Relaxed structures: Fm-3m Rb2S(111) on P63/mmc WSe2(0001)

1 cell of Rb2S(111) on 3 of WSe2(0001), with [1-10] along [1-100]; the film is strained by +4.7% and +4.7% in the plane and −4.0% along its normal. The learned potential PET-MAD placed the film on the substrate, for up to three pairs of terminations. DFT then relaxed up to 6 Å on each side of the interface, with the rest of the substrate held and the rest of the film rigid, and the same atoms of each slab alone.

The interface (10 Rb, 5 S, 24 Se and 12 W atoms), relaxed in r2SCAN+rVV10:
51
Lattice="0 5.7146 0 -4.949 -2.8573 0 0 0 60.48" pbc="T T F"
Se -4.942 0.946 7.578
Se -1.643 0.946 7.578
Se -3.293 3.803 7.578
W -4.945 -0.959 9.241
W -3.296 1.898 9.241
W -1.646 4.755 9.241
Se -4.945 0.945 10.902
Se -1.646 0.945 10.902
Se -3.295 3.802 10.902
Se -1.65 -0.952 14.218
Se -3.299 1.905 14.218
Se 0 1.905 14.218
W -3.299 -1.905 15.884
W -1.65 0.952 15.884
W 0 3.81 15.884
Se -1.65 -0.952 17.55
Se -3.299 1.905 17.55
Se 0 1.905 17.55
Se -3.299 -1.905 20.759
Se -1.65 0.952 20.759
Se 0 3.81 20.759
W -1.65 -0.952 22.426
W -3.299 1.905 22.426
W 0 1.905 22.426
Se -3.299 -1.905 24.092
Se -1.65 0.952 24.092
Se 0 3.81 24.092
Se -1.657 -0.956 27.385
Se -3.307 1.9 27.385
Se -0.006 1.899 27.385
W -1.656 0.949 29.052
W -3.305 3.804 29.052
W -0.009 3.804 29.052
Se -1.656 -0.952 30.72
Se -3.312 1.897 30.719
Se -0.002 1.896 30.72
Rb -1.666 2.847 33.775
S -0.017 5.703 34.671
Rb -3.316 -0.013 35.629
Rb -0.015 5.7 37.951
S -3.314 -0.014 38.91
Rb -1.663 2.842 39.918
Rb -3.31 -0.013 42.184
S -1.664 2.843 43.189
Rb -0.013 5.699 44.196
Rb -1.66 2.844 46.463
S -0.015 5.7 47.467
Rb -3.313 -0.016 48.475
Rb -0.014 5.706 50.746
S -3.32 -0.004 51.783
Rb -1.672 2.844 52.799

The strained slab of Fm-3m Rb2S(111) alone (10 Rb and 5 S atoms), relaxed in r2SCAN+rVV10:
15
Lattice="0 5.7146 0 -4.949 -2.8573 0 0 0 33.6" pbc="T T F"
Rb -1.675 2.84 7.205
S -0.022 5.699 8.224
Rb -3.326 -0.022 9.24
Rb -0.014 5.698 11.541
S -3.311 -0.016 12.505
Rb -1.66 2.84 13.513
Rb -3.307 -0.015 15.779
S -1.662 2.841 16.784
Rb -0.011 5.697 17.791
Rb -1.657 2.842 20.058
S -0.012 5.699 21.062
Rb -3.31 -0.017 22.07
Rb -0.011 5.704 24.342
S -3.317 -0.005 25.378
Rb -1.67 2.842 26.395
